Relaxed surfaces of KLi3Nb4O8 (P-3m1)

Miller indices refer to the conventional cell with roughly a = 2.9 Å, c = 22.1 Å. A slab's termination, or an adsorbate's site, needn't be the most stable one. Unless it was free, the lattice is the bulk crystal's, which may come from another functional.

A (20-21) slab (9 K, 27 Li, 36 Nb and 72 O atoms), relaxed in r2SCAN with the first 67 atoms held:
144
Lattice="2.9303 0 0 1.4651 44.2987 0 0 0 29.3701" pbc="T T F"
Nb 1.465 25.08 12.127
Li 2.93 10.748 12.152
Nb 2.93 40.714 12.176
O 1.465 28.961 12.349
Li 2.93 15.942 12.45
O 1.465 1.607 12.474
O 1.465 31.589 12.5
O 1.465 4.22 12.624
Nb 1.465 35.47 12.723
Nb 1.465 8.102 12.847
K 2.93 21.786 12.785
O 1.465 39.351 12.946
O 1.465 11.983 13.07
Li 2.93 27.629 13.12
O 1.465 41.965 13.096
O 1.465 14.611 13.221
Nb 2.93 2.858 13.393
Nb 1.465 18.492 13.443
Li 2.93 32.824 13.418
O 2.93 6.739 13.616
O 1.465 23.683 13.741
Li 2.93 38.019 13.716
O 2.93 9.367 13.767
O 1.465 26.297 13.891
Nb 2.93 13.248 13.99
Nb 1.465 30.178 14.114
K 2.93 43.863 14.052
O 2.93 17.129 14.212
O 1.465 34.059 14.336
Li 1.465 5.407 14.387
O 2.93 19.743 14.362
O 1.465 36.687 14.487
Li 1.465 10.602 14.685
Nb 2.93 24.934 14.66
Nb 1.465 40.569 14.71
O 2.93 28.816 14.883
O 2.93 1.461 15.008
Li 1.465 15.797 14.983
O 2.93 31.444 15.034
O 2.93 4.075 15.158
K 1.465 21.641 15.318
Nb 2.93 35.325 15.256
Nb 2.93 7.956 15.381
O 2.93 39.206 15.479
O 2.93 11.837 15.603
O 2.93 41.82 15.629
Li 1.465 27.484 15.654
O 2.93 14.465 15.754
Nb 1.465 2.712 15.927
Nb 2.93 18.347 15.977
Li 1.465 32.679 15.952
O 1.465 6.594 16.15
Li 1.465 37.874 16.25
O 1.465 9.222 16.3
O 2.93 23.538 16.275
O 2.93 26.152 16.425
Nb 1.465 13.103 16.523
Nb 2.93 30.033 16.647
K 1.465 43.717 16.585
O 1.465 16.984 16.746
Li 2.93 5.262 16.921
O 1.465 19.598 16.896
O 2.93 33.914 16.87
O 2.93 36.542 17.021
Li 2.93 10.457 17.219
Nb 1.465 24.789 17.194
Nb 2.93 40.423 17.243
Nb 1.465 8.394 7.933
K 1.465 1.011 7.95
Nb 1.465 18.692 8.46
O 2.93 7.028 8.6
O 2.93 9.673 8.754
O 2.93 17.375 9.191
O 2.93 20.014 9.176
Nb 1.465 30.463 9.187
Li 1.465 5.667 9.532
Nb 1.465 40.743 9.719
Li 1.465 10.958 9.808
K 1.465 22.168 9.751
O 2.93 1.873 9.88
O 2.93 29.099 9.852
O 2.93 31.742 10.006
Li 1.465 16.015 10.109
O 2.93 4.413 10.23
Nb 2.93 8.254 10.345
O 2.93 39.422 10.45
O 2.93 42.033 10.48
O 2.93 12.126 10.65
Nb 1.465 3.034 10.849
O 2.93 14.744 10.805
Li 1.465 27.696 10.785
Nb 2.93 18.658 10.908
O 1.465 6.905 11.108
Li 1.465 33.024 11.067
K 1.465 44.005 11.18
O 1.465 9.507 11.258
O 2.93 23.857 11.251
Li 1.465 38.091 11.362
Nb 1.465 13.394 11.46
O 2.93 26.446 11.481
Nb 2.93 30.322 11.599
O 1.465 17.304 11.679
O 1.465 19.892 11.79
Li 2.93 5.528 11.889
O 2.93 34.205 11.918
O 2.93 36.812 12.071
O 1.465 28.692 17.294
Li 2.93 15.701 17.479
O 1.465 31.297 17.453
O 1.465 1.314 17.567
O 1.465 3.9 17.683
Nb 1.465 35.181 17.771
Nb 1.465 7.809 17.91
O 1.465 39.057 17.891
Li 2.93 27.434 17.984
O 1.465 11.688 18.107
O 1.465 41.649 18.121
O 1.465 14.279 18.27
Li 2.93 32.48 18.304
K 2.93 21.46 18.428
Nb 2.93 2.545 18.457
O 2.93 6.457 18.562
Nb 1.465 18.15 18.552
Li 2.93 37.808 18.584
O 2.93 9.071 18.719
O 1.465 26.142 18.876
Nb 2.93 12.937 19.024
O 1.465 23.548 18.973
O 2.93 16.751 19.131
Li 1.465 5.187 19.264
O 2.93 19.243 19.363
O 1.465 33.761 19.363
O 1.465 36.403 19.519
Li 1.465 10.245 19.565
Nb 2.93 24.863 19.646
K 2.93 43.314 19.629
Li 1.465 15.561 19.849
O 2.93 1.182 20.173
O 2.93 3.826 20.17
Nb 2.93 35.04 20.182
O 2.93 11.507 20.614
O 2.93 14.138 20.781
Nb 1.465 2.503 20.899
Nb 1.465 12.781 21.438

A (10-11) slab (5 K, 15 Li, 20 Nb and 40 O atoms), relaxed in r2SCAN with the first 37 atoms held:
80
Lattice="2.9303 0 0 1.4651 22.2581 0 0 0 29.5993" pbc="T T F"
O 1.465 1.261 12.081
O 1.465 16.949 12.178
Li 2.93 10.406 12.279
O 1.465 3.862 12.379
O 1.465 19.55 12.476
Nb 1.465 7.724 12.822
Li 2.93 15.575 12.872
Nb 2.93 2.458 13.069
O 1.465 11.587 13.265
O 2.93 6.32 13.513
K 2.93 21.39 13.539
O 1.465 14.202 13.566
O 2.93 8.936 13.813
Nb 1.465 18.064 14.009
Li 1.465 4.947 14.206
Nb 2.93 12.798 14.256
O 2.93 0.972 14.602
O 2.93 16.66 14.699
Li 1.465 10.116 14.8
O 2.93 3.573 14.9
O 2.93 19.261 14.998
Nb 2.93 7.435 15.343
Li 1.465 15.286 15.393
Nb 1.465 2.169 15.59
O 2.93 11.297 15.787
O 1.465 6.031 16.034
O 2.93 13.912 16.087
K 1.465 21.101 16.06
O 1.465 8.646 16.334
Nb 2.93 17.775 16.53
Li 2.93 4.658 16.728
Nb 1.465 12.508 16.777
O 1.465 0.683 17.123
O 1.465 16.371 17.22
Li 2.93 9.827 17.321
O 1.465 3.284 17.421
O 1.465 18.971 17.519
K 1.465 0.867 7.545
Nb 1.465 8.293 7.933
O 2.93 6.892 8.521
O 2.93 9.523 8.825
Nb 1.465 18.527 9.035
Li 1.465 5.479 9.376
O 2.93 1.669 9.506
O 2.93 17.165 9.68
O 2.93 19.756 9.881
O 2.93 4.188 9.998
Li 1.465 10.746 9.951
Nb 2.93 8.017 10.333
Nb 1.465 2.776 10.537
Li 1.465 15.766 10.524
K 1.465 21.689 10.685
O 2.93 11.863 10.859
O 1.465 6.628 11.018
O 2.93 14.464 11.158
O 1.465 9.216 11.315
Nb 2.93 18.341 11.494
Li 2.93 5.207 11.719
Nb 1.465 13.084 11.738
Nb 1.465 7.157 17.857
Li 2.93 15.042 17.878
Nb 2.93 1.897 18.107
O 1.465 11.01 18.28
O 2.93 5.778 18.431
O 1.465 13.588 18.587
O 2.93 8.372 18.737
Li 1.465 4.5 19.05
Nb 1.465 17.433 19.093
K 2.93 20.755 19.156
Nb 2.93 12.206 19.264
O 2.93 16.009 19.589
Li 1.465 9.49 19.652
O 2.93 0.557 19.813
O 2.93 3.149 19.863
O 2.93 18.477 19.956
Li 1.465 14.767 20.242
Nb 1.465 1.83 20.559
O 2.93 10.691 20.772
O 2.93 13.311 21.085
Nb 1.465 11.917 21.666

A (10-11) slab (5 K, 15 Li, 20 Nb and 40 O atoms), relaxed in r2SCAN with the first 37 atoms held:
80
Lattice="2.9303 0 0 1.4651 22.2581 0 0 0 29.5993" pbc="T T F"
O 1.465 1.261 12.081
O 1.465 16.949 12.178
Li 2.93 10.406 12.279
O 1.465 3.862 12.379
O 1.465 19.55 12.476
Nb 1.465 7.724 12.822
Li 2.93 15.575 12.872
Nb 2.93 2.458 13.069
O 1.465 11.587 13.265
O 2.93 6.32 13.513
K 2.93 21.39 13.539
O 1.465 14.202 13.566
O 2.93 8.936 13.813
Nb 1.465 18.064 14.009
Li 1.465 4.947 14.206
Nb 2.93 12.798 14.256
O 2.93 0.972 14.602
O 2.93 16.66 14.699
Li 1.465 10.116 14.8
O 2.93 3.573 14.9
O 2.93 19.261 14.998
Nb 2.93 7.435 15.343
Li 1.465 15.286 15.393
Nb 1.465 2.169 15.59
O 2.93 11.297 15.787
O 1.465 6.031 16.034
O 2.93 13.912 16.087
K 1.465 21.101 16.06
O 1.465 8.646 16.334
Nb 2.93 17.775 16.53
Li 2.93 4.658 16.728
Nb 1.465 12.508 16.777
O 1.465 0.683 17.123
O 1.465 16.371 17.22
Li 2.93 9.827 17.321
O 1.465 3.284 17.421
O 1.465 18.971 17.519
K 1.465 0.952 7.519
Nb 1.465 8.293 7.932
O 2.93 6.892 8.521
O 2.93 9.522 8.823
Nb 1.465 18.51 9.036
Li 1.465 5.479 9.376
O 2.93 1.674 9.503
O 2.93 17.152 9.69
O 2.93 19.753 9.867
O 2.93 4.188 9.999
Li 1.465 10.748 9.952
Nb 2.93 8.017 10.333
Nb 1.465 2.777 10.54
Li 1.465 15.764 10.53
K 1.465 21.688 10.674
O 2.93 11.861 10.859
O 1.465 6.627 11.018
O 2.93 14.462 11.159
O 1.465 9.216 11.315
Nb 2.93 18.34 11.493
Li 2.93 5.209 11.72
Nb 1.465 13.083 11.739
Nb 1.465 7.157 17.858
Li 2.93 15.049 17.878
Nb 2.93 1.897 18.107
O 1.465 11.009 18.28
O 2.93 5.778 18.431
O 1.465 13.585 18.588
O 2.93 8.372 18.737
Li 1.465 4.499 19.052
Nb 1.465 17.435 19.09
K 2.93 20.752 19.156
Nb 2.93 12.205 19.264
O 2.93 16.006 19.588
Li 1.465 9.488 19.652
O 2.93 0.557 19.812
O 2.93 3.151 19.863
O 2.93 18.481 19.958
Li 1.465 14.776 20.238
Nb 1.465 1.83 20.559
O 2.93 10.688 20.773
O 2.93 13.306 21.087
Nb 1.465 11.913 21.666

A (10-12) slab (5 K, 15 Li, 20 Nb and 40 O atoms), relaxed in r2SCAN with the first 38 atoms held:
80
Lattice="2.9303 0 0 0 22.6879 0 0 0 29.9154" pbc="T T F"
Nb 1.465 12.366 12.242
Nb 0 1.655 12.387
Li 0 9.641 12.484
K 1.465 20.985 12.484
Nb 0 17.627 12.582
Nb 1.465 6.916 12.727
O 1.465 16.155 13.112
O 0 5.444 13.257
O 1.465 10.705 13.596
Li 0 14.712 13.648
O 0 0.007 13.745
O 1.465 18.707 13.697
Li 1.465 4.002 13.794
O 0 8.009 13.846
O 1.465 13.27 14.185
O 0 2.559 14.33
Nb 0 11.798 14.715
Nb 1.465 1.087 14.86
Li 1.465 9.073 14.958
K 0 20.417 14.958
Nb 1.465 17.06 15.055
Nb 0 6.348 15.2
O 0 15.587 15.585
O 1.465 4.876 15.73
O 0 10.137 16.07
Li 1.465 14.145 16.122
O 0 18.139 16.171
O 1.465 22.128 16.218
Li 0 3.434 16.267
O 1.465 7.442 16.319
O 0 12.703 16.659
O 1.465 1.991 16.804
Nb 1.465 11.231 17.189
Nb 0 0.519 17.334
Li 0 8.506 17.431
K 1.465 19.85 17.431
Nb 0 16.492 17.528
Nb 1.465 5.78 17.673
Nb 1.465 8.054 7.934
O 0 6.606 8.353
O 0 1.334 8.886
Li 1.465 5.058 9.037
O 0 9.17 8.957
K 0 21.694 9.367
O 0 3.765 9.549
Nb 1.465 2.292 9.884
Li 1.465 10.247 10.211
Nb 1.465 18.098 10.163
Nb 0 7.497 10.289
O 0 16.671 10.657
O 1.465 6.048 10.807
O 0 19.277 11.128
O 1.465 0.61 11.225
O 0 11.252 11.234
Li 1.465 15.171 11.34
Li 0 4.517 11.358
O 1.465 8.574 11.4
O 0 13.803 11.82
O 1.465 3.118 11.881
O 1.465 15.028 18.034
O 0 4.343 18.096
O 1.465 9.573 18.515
Li 1.465 2.975 18.575
Li 0 13.629 18.558
O 0 6.895 18.681
O 1.465 17.536 18.691
O 0 21.557 18.788
O 1.465 12.098 19.108
O 0 1.476 19.258
Nb 0 10.649 19.626
Li 1.465 7.899 19.704
Nb 1.465 0.048 19.752
Nb 1.465 15.854 20.031
O 0 14.382 20.366
K 0 19.14 20.548
Li 1.465 13.088 20.878
O 0 8.976 20.958
O 0 16.812 21.029
O 0 11.54 21.562
Nb 1.465 10.092 21.982
